Relaxed structures from a DFT study of interstitial H near the interface of Al2O3 on 4H-SiC(0001)

They can include metastable forms and reference structures, such as a clean host or a free molecule. Learned potentials proposed many of the starting structures, and made any amorphous part.

A periodic cell (Al50C75H5O81Si75, charge +1), relaxed in r2SCAN:
286
Lattice="11.0974 0 0 -0.4268 11.0892 0 0.2194 0.2714 24.2736" pbc="T T T"
C 8.167 0.784 0.119
C 10.315 3.065 0.218
C 7.303 3.733 0.211
C 4.269 4.425 0.172
C 6.473 6.642 0.221
C 0.429 8.194 0.204
C 5.575 9.616 0.175
C 0.048 0.077 0.29
C 5.162 1.503 0.311
C 3.418 7.498 0.271
C 8.668 8.9 0.254
C 2.577 10.463 0.284
C 2.202 2.323 0.374
C 1.281 5.222 0.374
C 9.449 5.965 0.424
Si 6.473 0.252 0.798
Si 8.595 2.507 0.788
Si 5.595 3.257 0.837
Si 4.728 6.175 0.76
Si 6.88 8.387 0.784
Si 8.989 10.669 0.85
Si 0.447 1.827 0.88
Si 7.719 5.435 0.898
Si 1.693 7.001 0.863
Si 3.912 9.192 0.895
Si 0.862 9.883 0.881
Si 3.479 1.059 0.98
Si 2.626 4.041 1
Si 10.694 4.726 1.049
Si 9.904 7.685 0.982
C 6.457 0.284 2.721
C 8.588 2.509 2.724
C 5.59 3.256 2.747
C 4.723 6.211 2.703
C 6.894 8.425 2.709
C 3.46 1.046 2.825
C 0.48 1.79 2.777
C 2.606 4.011 2.847
C 7.72 5.458 2.786
C 1.739 6.954 2.773
C 9.87 7.693 2.839
C 3.878 9.19 2.772
C 0.902 9.912 2.775
C 9.012 10.655 2.751
C 10.706 4.726 2.881
Si 1.744 0.545 3.415
Si 9.857 1.29 3.389
Si 6.88 2.016 3.359
Si 3.901 2.776 3.432
Si 8.984 4.222 3.428
Si 6.006 4.983 3.383
Si 3.035 5.746 3.412
Si 8.148 7.19 3.4
Si 5.173 7.934 3.351
Si 2.174 8.678 3.407
Si 10.287 9.428 3.412
Si 7.304 10.149 3.37
Si 4.331 10.897 3.406
Si 0.899 3.497 3.459
Si 0.049 6.464 3.455
C 1.747 0.542 5.309
C 9.859 1.29 5.295
C 6.871 2.019 5.272
C 3.891 2.765 5.319
C 0.901 3.495 5.339
C 8.995 4.235 5.317
C 6.009 4.984 5.287
C 3.034 5.729 5.31
C 0.048 6.458 5.333
C 8.147 7.197 5.297
C 5.164 7.936 5.267
C 2.175 8.675 5.306
C 10.288 9.426 5.304
C 7.299 10.15 5.276
C 4.313 10.893 5.296
Si 6.446 0.293 5.902
Si 3.458 1.035 5.924
Si 0.469 1.768 5.938
Si 8.569 2.513 5.919
Si 5.603 3.259 5.917
Si 2.611 3.999 5.938
Si 10.709 4.729 5.942
Si 7.716 5.474 5.921
Si 4.74 6.218 5.921
Si 1.754 6.951 5.941
Si 9.857 7.695 5.919
Si 6.865 8.428 5.907
Si 3.886 9.166 5.916
Si 0.896 9.907 5.932
Si 9.002 10.653 5.91
C 6.432 0.29 7.791
C 3.454 1.035 7.814
C 0.471 1.764 7.833
C 8.564 2.516 7.812
C 5.605 3.263 7.812
C 2.609 3.992 7.83
C 10.711 4.727 7.828
C 7.725 5.481 7.812
C 4.741 6.216 7.818
C 1.753 6.94 7.829
C 9.859 7.695 7.799
C 6.859 8.428 7.8
C 3.878 9.167 7.817
C 0.897 9.898 7.829
C 8.997 10.652 7.806
Si 8.123 0.79 8.413
Si 5.166 1.535 8.422
Si 10.275 2.996 8.436
Si 4.321 4.489 8.444
Si 9.431 5.977 8.44
Si 0.468 8.165 8.448
Si 8.568 8.915 8.411
Si 5.584 9.656 8.445
Si 10.711 11.123 8.445
Si 2.185 2.267 8.453
Si 7.306 3.771 8.458
Si 1.324 5.215 8.461
Si 6.448 6.705 8.455
Si 3.457 7.441 8.454
Si 2.602 10.405 8.456
C 8.098 0.783 10.308
C 5.164 1.548 10.299
C 10.262 2.982 10.321
C 4.322 4.481 10.346
C 9.447 5.994 10.316
C 0.479 8.148 10.345
C 8.565 8.917 10.291
C 2.188 2.268 10.373
C 7.319 3.791 10.39
C 1.322 5.194 10.372
C 6.455 6.705 10.356
C 3.448 7.434 10.356
C 5.573 9.649 10.356
C 2.597 10.414 10.37
C 10.702 11.104 10.375
Si 8.952 10.638 10.808
Si 0.462 1.77 10.919
Si 8.553 2.494 10.902
Si 5.616 3.261 10.932
Si 10.682 4.723 10.942
Si 9.86 7.709 10.95
Si 6.383 0.292 10.96
Si 3.48 1.056 10.968
Si 2.619 3.994 10.96
Si 7.777 5.544 11.037
Si 4.751 6.212 10.955
Si 1.75 6.905 10.976
Si 6.864 8.425 10.973
Si 3.868 9.152 10.96
Si 0.903 9.854 10.969
H 0.463 1.738 12.395
H 4.725 6.194 12.449
O 10.57 4.677 12.528
O 8.801 10.664 12.54
O 6.203 0.314 12.602
O 3.645 1.14 12.646
O 8.464 2.373 12.571
O 5.617 3.184 12.606
O 2.776 4.008 12.643
O 1.853 6.854 12.643
O 9.764 7.893 12.611
O 6.999 8.423 12.591
O 3.763 9.233 12.621
O 0.896 9.616 12.613
O 7.976 5.753 12.666
H 8.006 10.137 12.819
Al 4.263 10.819 13.482
Al 4.01 2.896 13.576
Al 8.123 7.424 13.556
Al 9.394 4.15 13.704
Al 2.073 8.471 13.686
Al 9.571 1.112 13.784
Al 6.912 2.377 13.762
Al 10.297 9.304 13.753
Al 2.573 5.435 13.934
O 10.349 2.656 14.169
O 10.516 11.096 14.233
O 7.976 1.022 14.623
O 5.158 1.946 14.641
O 7.768 3.79 14.575
O 8.743 8.916 14.611
O 2.723 10.162 14.591
O 3.947 4.397 14.735
O 2.913 7.094 14.739
O 2.054 1.732 14.849
O 0.521 8.693 14.816
Al 1.12 11.112 14.851
O 1.275 4.594 14.971
Al 0.737 2.856 15.081
O 9.777 5.291 15.058
O 5.182 10.44 15.12
O 7.613 6.843 15.229
Al 7.923 5.156 15.744
Al 6.682 11.19 15.805
Al 0.149 5.529 16.003
Al 3.847 9.628 16.068
Al 8.158 8.392 16.229
Al 4.75 1.417 16.263
Al 4.458 4.422 16.423
Al 2.873 7.181 16.502
O 10.974 2.406 16.629
O 0.585 10.725 16.577
O 6.259 4.395 16.741
O 1.02 6.892 16.683
Al 0.402 8.613 16.652
O 4.55 8.018 16.827
O 2.33 8.911 16.844
O 6.41 1.399 16.898
O 7.381 10.018 16.899
O 3.488 11.144 16.999
O 4.066 2.807 17.146
O 9.717 8.456 17.145
O 8.892 5.075 17.314
O 3.279 5.551 17.275
Al 0.244 0.977 17.589
O 0.349 4.714 17.642
Al 6.864 2.963 17.708
O 7.3 7.448 17.709
Al 10.046 3.581 17.755
Al 1.938 10.48 17.83
O 8.544 2.635 18.09
Al 5.639 7.787 18.217
O 1.871 1.123 18.359
Al 1.884 5.202 18.414
Al 8.653 6.487 18.366
O 9.665 11.218 18.538
Al 3.294 2.148 18.596
O 0.586 9.087 18.594
Al 7.127 10.316 18.691
O 5.546 9.494 18.884
Al 9.903 9.093 18.988
O 10.663 2.591 19.208
O 2.383 3.583 19.207
O 2.694 10.023 19.332
Al 9.156 1.459 19.401
O 6.164 3.472 19.355
O 9.834 7.249 19.423
O 7.381 0.818 19.543
O 4.613 1.198 19.468
O 5.364 6.47 19.519
O 8.185 9.294 19.609
O 1.697 6.462 19.683
Al 4.309 10.475 19.677
O 8.14 5.513 19.763
Al 1.791 8.441 19.823
Al 6.478 5.128 19.952
Al 1.021 2.852 20.117
Al 5.917 2.06 20.46
O 3.397 8.157 20.589
Al 9.438 6.291 20.927
O 10.207 9.711 20.931
O 1.525 1.372 21.031
Al 4.422 6.907 21.067
O 9.624 1.173 21.197
O 0.667 4.195 21.177
Al 1.504 5.825 21.43
Al 8.52 9.188 21.409
O 4.516 10.345 21.439
Al 11.161 0.268 21.485
O 1.368 9.097 21.51
O 4.42 2.564 21.597
O 3.419 5.48 21.597
O 11.025 6.851 21.738
O 8.284 7.399 21.711
O 7.206 2.343 21.787
O 6.447 5.151 21.784
O 5.732 7.89 21.855
O 9.249 4.693 22.015
Al 3.027 9.34 22.042
O 7.275 10.368 21.96
Al 2.985 1.443 22.127
Al 8.265 0.949 22.38
Al 7.658 3.96 22.521
Al 0.002 8.525 22.531
Al 5.759 9.609 22.484
Al 3.932 4.071 22.614
Al 6.884 6.791 22.569
Al 10.842 4.201 22.734
O 2.751 10.961 23.033
O 0.392 0.355 23.138
O 3.509 8.031 23.113
O 9.372 9.153 23.11
O 2.599 2.819 23.172
O 1.228 5.252 23.217
H 5.356 1.766 23.49
H 9.72 6.284 23.61

A periodic cell (Al50C75H5O81Si75, charge +1), relaxed in r2SCAN:
286
Lattice="11.0974 0 0 -0.4268 11.0892 0 0.2194 0.2714 24.2736" pbc="T T T"
C 8.166 0.781 0.119
C 10.314 3.062 0.218
C 7.302 3.729 0.21
C 4.269 4.421 0.171
C 6.473 6.639 0.221
C 0.428 8.19 0.205
C 5.574 9.612 0.174
C 0.047 0.074 0.29
C 5.162 1.499 0.309
C 3.417 7.494 0.269
C 8.668 8.898 0.253
C 2.576 10.459 0.283
C 2.201 2.319 0.374
C 1.28 5.217 0.373
C 9.448 5.961 0.423
Si 6.473 0.248 0.798
Si 8.594 2.504 0.787
Si 5.596 3.252 0.836
Si 4.728 6.171 0.759
Si 6.881 8.383 0.782
Si 8.989 10.666 0.849
Si 0.446 1.823 0.88
Si 7.719 5.431 0.897
Si 1.693 6.997 0.862
Si 3.912 9.188 0.893
Si 0.862 9.88 0.881
Si 3.48 1.055 0.978
Si 2.626 4.037 0.998
Si 10.693 4.722 1.049
Si 9.903 7.681 0.982
C 6.459 0.279 2.72
C 8.591 2.503 2.723
C 5.593 3.25 2.746
C 4.726 6.206 2.701
C 6.898 8.42 2.707
C 3.463 1.041 2.823
C 0.482 1.786 2.776
C 2.609 4.006 2.846
C 7.723 5.452 2.785
C 1.741 6.947 2.771
C 9.873 7.687 2.837
C 3.88 9.184 2.769
C 0.904 9.907 2.773
C 9.014 10.65 2.75
C 10.708 4.721 2.88
Si 5.176 7.927 3.348
Si 1.747 0.54 3.413
Si 9.86 1.285 3.388
Si 6.883 2.01 3.358
Si 3.904 2.771 3.43
Si 8.987 4.216 3.427
Si 6.009 4.977 3.381
Si 3.038 5.74 3.411
Si 8.152 7.184 3.398
Si 2.176 8.671 3.403
Si 10.29 9.422 3.41
Si 7.307 10.144 3.367
Si 4.334 10.891 3.404
Si 0.901 3.492 3.457
Si 0.051 6.459 3.455
C 1.753 0.537 5.307
C 9.865 1.283 5.293
C 6.877 2.012 5.272
C 3.897 2.758 5.318
C 0.906 3.49 5.336
C 9.001 4.227 5.316
C 6.014 4.976 5.286
C 3.038 5.722 5.308
C 0.051 6.451 5.333
C 8.153 7.189 5.292
C 5.17 7.927 5.263
C 2.179 8.666 5.298
C 10.293 9.419 5.3
C 7.304 10.143 5.272
C 4.319 10.886 5.295
Si 6.454 0.285 5.899
Si 3.465 1.028 5.921
Si 0.475 1.765 5.936
Si 8.576 2.505 5.92
Si 5.608 3.25 5.916
Si 2.616 3.992 5.937
Si 10.714 4.723 5.943
Si 7.723 5.467 5.918
Si 4.745 6.21 5.918
Si 1.757 6.944 5.939
Si 9.861 7.69 5.92
Si 6.874 8.419 5.902
Si 3.889 9.156 5.907
Si 0.903 9.898 5.925
Si 9.009 10.645 5.907
C 6.446 0.278 7.793
C 3.466 1.027 7.814
C 0.481 1.761 7.827
C 8.573 2.506 7.814
C 5.613 3.252 7.814
C 2.617 3.984 7.829
C 10.716 4.72 7.831
C 7.734 5.472 7.807
C 4.748 6.206 7.815
C 1.756 6.932 7.827
C 9.863 7.691 7.801
C 6.873 8.416 7.792
C 3.881 9.153 7.804
C 0.906 9.888 7.815
C 9.009 10.644 7.796
Si 8.148 0.776 8.413
Si 5.178 1.523 8.416
Si 10.284 2.988 8.443
Si 4.328 4.479 8.443
Si 9.438 5.974 8.443
Si 6.457 6.694 8.448
Si 3.46 7.428 8.447
Si 0.471 8.16 8.449
Si 8.578 8.917 8.425
Si 5.59 9.631 8.416
Si 2.607 10.393 8.444
Si 10.723 11.117 8.434
Si 2.193 2.258 8.452
Si 7.315 3.765 8.455
Si 1.33 5.206 8.459
C 8.123 0.771 10.316
C 5.185 1.528 10.318
C 10.269 2.973 10.334
C 4.332 4.466 10.347
C 9.454 5.993 10.319
C 6.461 6.694 10.345
C 0.478 8.146 10.35
C 8.57 8.928 10.307
C 5.571 9.618 10.316
C 10.726 11.102 10.325
C 2.206 2.257 10.376
C 7.325 3.79 10.38
C 1.33 5.184 10.368
C 3.449 7.417 10.351
C 2.606 10.401 10.357
Si 6.416 0.247 10.836
Si 0.474 1.746 10.914
Si 8.549 2.496 10.909
Si 5.633 3.258 10.932
Si 10.689 4.721 10.943
Si 3.863 9.134 10.944
Si 8.998 10.644 10.9
Si 3.49 1.033 10.96
Si 2.627 3.985 10.959
Si 7.785 5.543 11.037
Si 4.76 6.204 10.951
Si 1.744 6.899 10.97
Si 9.852 7.715 10.966
Si 6.873 8.413 10.965
Si 0.9 9.862 10.956
H 0.496 1.697 12.391
H 4.73 6.184 12.445
O 10.591 4.704 12.53
O 9.015 10.752 12.54
O 3.703 1.1 12.643
O 8.406 2.415 12.571
O 5.628 3.168 12.61
O 2.782 4.001 12.644
O 1.815 6.851 12.639
O 9.721 7.923 12.621
O 6.894 8.401 12.586
O 3.741 9.214 12.6
O 0.874 9.67 12.603
O 5.807 11.175 12.579
O 7.977 5.759 12.667
H 6.437 10.476 12.876
Al 4.108 10.747 13.509
Al 4.021 2.925 13.592
Al 8.085 7.479 13.555
Al 9.546 1.097 13.73
Al 9.402 4.196 13.701
Al 1.943 8.456 13.696
Al 10.142 9.46 13.702
Al 6.933 2.492 13.829
Al 2.544 5.437 13.937
O 10.314 2.67 14.139
O 10.47 11.162 14.378
O 7.915 1.052 14.585
O 7.78 3.853 14.608
O 8.654 8.968 14.615
O 2.681 10.143 14.596
O 5.172 1.997 14.658
O 3.941 4.425 14.739
O 2.847 7.103 14.739
O 2.046 1.717 14.841
O 0.429 8.77 14.792
Al 1.073 11.096 14.88
O 1.261 4.579 14.968
Al 0.707 2.833 15.055
O 9.778 5.324 15.062
O 5.145 10.453 15.089
O 7.596 6.871 15.231
Al 7.945 5.209 15.759
Al 6.658 11.214 15.794
Al 0.148 5.531 16.004
Al 3.828 9.628 16.082
Al 8.127 8.422 16.23
Al 4.73 1.44 16.267
Al 4.444 4.443 16.433
Al 2.831 7.193 16.502
O 10.958 2.418 16.622
Al 0.355 8.645 16.63
O 0.575 10.726 16.613
O 0.977 6.924 16.659
O 6.24 4.414 16.757
O 4.527 8.024 16.824
O 2.308 8.921 16.845
O 6.393 1.416 16.899
O 7.341 10.043 16.901
O 3.474 11.154 16.993
O 4.044 2.824 17.15
O 9.683 8.484 17.154
O 8.896 5.102 17.324
O 3.251 5.568 17.276
Al 0.228 0.993 17.593
O 0.351 4.725 17.647
Al 6.852 2.981 17.712
O 7.279 7.462 17.712
Al 10.042 3.595 17.755
Al 1.918 10.483 17.846
O 8.533 2.655 18.094
Al 5.617 7.793 18.219
O 1.859 1.137 18.368
Al 1.88 5.197 18.432
Al 8.642 6.515 18.372
O 9.648 11.23 18.54
Al 3.285 2.155 18.603
O 0.572 9.093 18.603
Al 7.108 10.328 18.693
O 5.528 9.5 18.885
Al 9.89 9.114 18.993
O 10.658 2.596 19.202
O 2.381 3.588 19.222
O 2.683 10.029 19.341
Al 9.144 1.471 19.403
O 6.154 3.479 19.361
O 9.824 7.267 19.431
O 7.366 0.831 19.547
O 4.605 1.202 19.467
O 5.348 6.475 19.521
O 8.167 9.306 19.611
O 1.686 6.464 19.689
Al 4.297 10.481 19.683
O 8.127 5.531 19.763
Al 1.774 8.443 19.828
Al 6.468 5.137 19.952
Al 1.014 2.85 20.119
Al 5.914 2.061 20.46
O 3.383 8.16 20.591
Al 9.43 6.299 20.929
O 10.194 9.723 20.927
O 1.518 1.374 21.035
Al 4.41 6.912 21.073
O 9.618 1.185 21.198
O 0.658 4.195 21.177
Al 1.496 5.824 21.434
Al 8.513 9.193 21.408
O 4.509 10.346 21.442
Al 11.152 0.273 21.486
O 1.357 9.101 21.515
O 4.416 2.562 21.598
O 3.411 5.481 21.6
O 11.018 6.852 21.742
O 8.276 7.405 21.715
O 7.2 2.347 21.79
O 6.439 5.154 21.785
O 5.725 7.893 21.855
O 9.241 4.697 22.013
Al 3.018 9.34 22.043
O 7.27 10.373 21.962
Al 2.98 1.442 22.127
Al 8.26 0.954 22.381
Al 7.651 3.963 22.52
Al -0.003 8.523 22.537
Al 5.755 9.612 22.483
Al 3.93 4.07 22.613
Al 6.878 6.793 22.569
Al 10.833 4.201 22.733
O 2.745 10.96 23.033
O 0.387 0.354 23.139
O 3.502 8.027 23.111
O 9.372 9.154 23.11
O 2.595 2.819 23.172
O 1.222 5.249 23.217
H 5.356 1.763 23.489
H 9.72 6.28 23.609

A periodic cell (Al50C75H5O81Si75, charge -1), relaxed in r2SCAN:
286
Lattice="11.0974 0 0 -0.4268 11.0892 0 0.2194 0.2714 24.2736" pbc="T T T"
C 8.172 0.784 0.117
C 10.322 3.067 0.217
C 7.309 3.734 0.207
C 4.276 4.426 0.171
C 6.479 6.644 0.218
C 0.431 8.194 0.202
C 5.579 9.616 0.175
C 0.051 0.077 0.289
C 5.169 1.505 0.309
C 3.425 7.502 0.274
C 8.671 8.9 0.259
C 2.582 10.464 0.278
C 2.208 2.324 0.373
C 1.288 5.224 0.372
C 9.454 5.966 0.42
Si 6.479 0.253 0.802
Si 8.601 2.508 0.789
Si 5.603 3.258 0.84
Si 4.735 6.177 0.765
Si 6.885 8.388 0.79
Si 0.454 1.827 0.882
Si 7.725 5.437 0.9
Si 1.699 7.004 0.864
Si 3.918 9.196 0.899
Si 0.867 9.885 0.88
Si 8.994 10.67 0.854
Si 3.486 1.06 0.979
Si 2.633 4.043 1
Si 10.701 4.728 1.049
Si 9.909 7.686 0.986
C 6.466 0.287 2.719
C 8.598 2.513 2.72
C 5.6 3.26 2.745
C 4.733 6.215 2.702
C 6.903 8.429 2.708
C 9.02 10.658 2.749
C 3.471 1.05 2.821
C 0.49 1.794 2.773
C 2.616 4.016 2.844
C 7.729 5.462 2.783
C 1.748 6.958 2.769
C 9.879 7.696 2.837
C 3.887 9.195 2.771
C 0.912 9.916 2.769
C 10.716 4.732 2.876
Si 1.755 0.549 3.419
Si 9.867 1.294 3.393
Si 6.89 2.019 3.365
Si 3.912 2.78 3.437
Si 8.994 4.228 3.43
Si 6.016 4.987 3.391
Si 3.046 5.751 3.417
Si 8.157 7.195 3.408
Si 5.183 7.938 3.36
Si 2.183 8.682 3.409
Si 10.297 9.432 3.417
Si 7.313 10.153 3.378
Si 4.342 10.902 3.413
Si 0.909 3.502 3.46
Si 0.059 6.469 3.46
C 1.763 0.55 5.304
C 9.872 1.296 5.288
C 6.884 2.024 5.27
C 3.904 2.771 5.316
C 0.914 3.504 5.332
C 9.008 4.245 5.31
C 6.021 4.989 5.288
C 3.047 5.738 5.307
C 0.06 6.467 5.331
C 8.158 7.206 5.297
C 5.178 7.942 5.267
C 2.187 8.681 5.296
C 10.3 9.432 5.299
C 7.31 10.156 5.274
C 4.328 10.901 5.295
Si 6.461 0.299 5.921
Si 3.476 1.042 5.936
Si 0.482 1.777 5.94
Si 8.584 2.522 5.922
Si 5.616 3.261 5.931
Si 2.624 4.007 5.942
Si 10.722 4.738 5.947
Si 7.73 5.483 5.931
Si 4.755 6.226 5.934
Si 1.767 6.961 5.949
Si 9.868 7.705 5.931
Si 6.879 8.437 5.927
Si 3.897 9.173 5.922
Si 0.91 9.913 5.934
Si 9.014 10.658 5.92
C 6.457 0.295 7.796
C 3.479 1.044 7.814
C 0.49 1.776 7.817
C 8.584 2.53 7.796
C 5.62 3.264 7.813
C 2.626 4.004 7.821
C 10.726 4.739 7.824
C 7.741 5.491 7.809
C 4.758 6.227 7.821
C 1.767 6.953 7.829
C 9.871 7.707 7.802
C 6.874 8.439 7.809
C 3.887 9.175 7.803
C 0.913 9.906 7.813
C 9.014 10.659 7.795
Si 8.154 0.802 8.429
Si 10.293 3.004 8.436
Si 4.34 4.496 8.45
Si 9.446 5.989 8.45
Si 8.581 8.934 8.446
Si 10.725 11.133 8.445
Si 5.199 1.528 8.469
Si 2.204 2.276 8.451
Si 7.321 3.779 8.459
Si 1.339 5.227 8.461
Si 6.469 6.717 8.482
Si 3.474 7.455 8.464
Si 0.479 8.181 8.456
Si 5.59 9.665 8.466
Si 2.615 10.414 8.456
C 8.168 0.826 10.282
C 5.225 1.517 10.335
C 10.291 2.998 10.315
C 4.341 4.49 10.339
C 9.467 6.002 10.321
C 8.587 8.932 10.312
C 5.543 9.633 10.335
C 10.724 11.117 10.319
C 2.212 2.284 10.353
C 7.332 3.8 10.37
C 1.34 5.212 10.363
C 6.484 6.72 10.366
C 3.459 7.448 10.365
C 0.489 8.169 10.351
C 2.605 10.43 10.358
Si 0.487 1.757 10.9
Si 8.571 2.51 10.88
Si 5.63 3.242 10.924
Si 2.636 4.007 10.943
Si 10.706 4.73 10.947
Si 8.956 10.657 10.933
Si 3.522 1.073 10.954
Si 7.792 5.539 11.04
Si 4.782 6.226 10.956
Si 1.759 6.926 10.966
Si 9.86 7.727 10.959
Si 3.874 9.182 10.96
Si 0.903 9.898 10.953
Si 6.583 0.162 11.116
Si 6.878 8.498 11.059
H 7.187 10.246 11.838
H 0.525 1.725 12.377
H 4.72 6.186 12.448
O 8.444 2.436 12.548
O 10.609 4.659 12.532
O 3.586 1.183 12.642
O 5.602 3.231 12.603
O 2.771 4.035 12.629
O 1.836 6.882 12.636
O 9.75 7.896 12.619
O 6.869 8.142 12.637
O 3.763 9.313 12.622
O 0.891 9.696 12.607
O 9.219 10.772 12.558
O 6.134 0.549 12.712
O 8.06 5.635 12.684
Al 4.018 2.935 13.549
Al 4.214 10.91 13.503
Al 9.318 4.117 13.619
Al 8.139 7.393 13.568
Al 6.879 2.278 13.688
Al 2.012 8.509 13.67
Al 10.174 9.458 13.688
Al 9.592 1.059 13.772
Al 2.549 5.449 13.914
O 10.323 2.642 14.134
O 10.477 11.132 14.489
O 7.986 1.007 14.614
O 5.08 1.947 14.649
O 7.716 3.727 14.588
O 8.704 8.903 14.614
O 2.709 10.172 14.623
O 3.929 4.422 14.729
O 2.879 7.111 14.729
O 0.475 8.762 14.777
O 2.021 1.7 14.922
Al 1.096 11.079 14.891
O 1.266 4.574 14.96
O 9.749 5.222 15.042
Al 0.696 2.828 15.053
O 5.144 10.478 15.159
O 7.633 6.807 15.253
Al 7.931 5.106 15.708
Al 6.689 11.182 15.782
Al 0.123 5.504 15.964
Al 3.821 9.623 16.073
Al 8.149 8.38 16.213
Al 4.729 1.378 16.256
Al 4.434 4.402 16.41
Al 2.839 7.169 16.485
O 10.947 2.4 16.639
O 0.97 6.895 16.63
Al 0.374 8.625 16.596
O 0.594 10.668 16.636
O 6.221 4.392 16.761
O 4.534 8.006 16.824
O 6.393 1.384 16.896
O 2.315 8.885 16.869
O 7.366 10.011 16.904
O 4.049 2.785 17.144
O 3.468 11.123 17.055
O 9.705 8.467 17.151
O 8.869 5.05 17.313
O 3.248 5.543 17.268
Al 0.227 0.943 17.543
O 0.329 4.715 17.631
Al 6.843 2.953 17.677
Al 10.023 3.574 17.745
O 7.291 7.447 17.722
Al 1.917 10.447 17.873
O 8.517 2.619 18.083
Al 5.627 7.777 18.202
O 1.83 1.114 18.383
Al 1.864 5.18 18.4
Al 8.634 6.462 18.351
O 9.654 11.235 18.541
Al 3.27 2.124 18.577
O 0.578 9.065 18.631
Al 7.12 10.309 18.683
O 5.54 9.48 18.891
Al 9.897 9.061 18.971
O 10.609 2.641 19.247
O 2.369 3.569 19.198
Al 9.144 1.468 19.396
O 6.159 3.455 19.354
O 9.817 7.227 19.411
O 2.682 10.015 19.378
O 4.593 1.192 19.48
O 5.358 6.455 19.514
O 7.361 0.807 19.559
O 8.189 9.3 19.613
O 1.688 6.439 19.68
Al 4.305 10.474 19.668
O 8.131 5.499 19.765
Al 1.78 8.415 19.834
Al 6.47 5.109 19.938
Al 1.004 2.839 20.102
Al 5.924 2.041 20.446
O 3.387 8.129 20.595
Al 9.431 6.279 20.916
O 1.513 1.37 21.037
O 10.209 9.696 20.95
Al 4.428 6.89 21.057
O 9.615 1.157 21.198
O 0.681 4.179 21.187
Al 1.506 5.811 21.423
Al 8.519 9.182 21.407
O 4.52 10.327 21.433
Al 11.154 0.261 21.483
O 1.37 9.073 21.524
O 4.426 2.558 21.602
O 3.424 5.47 21.598
O 11.019 6.839 21.73
O 8.284 7.391 21.707
O 7.206 2.336 21.789
O 6.445 5.142 21.779
O 5.733 7.877 21.849
O 9.251 4.685 22.012
Al 3.029 9.333 22.033
O 7.272 10.356 21.968
Al 2.983 1.444 22.118
Al 8.261 0.939 22.38
Al 7.658 3.953 22.517
Al -0.006 8.518 22.528
Al 5.756 9.595 22.485
Al 3.941 4.064 22.614
Al 6.886 6.781 22.566
Al 10.847 4.199 22.732
O 2.755 10.962 23.024
O 0.386 0.349 23.137
O 3.527 8.043 23.118
O 9.366 9.14 23.116
O 2.602 2.819 23.17
O 1.231 5.257 23.215
H 5.364 1.769 23.489
H 9.725 6.286 23.607
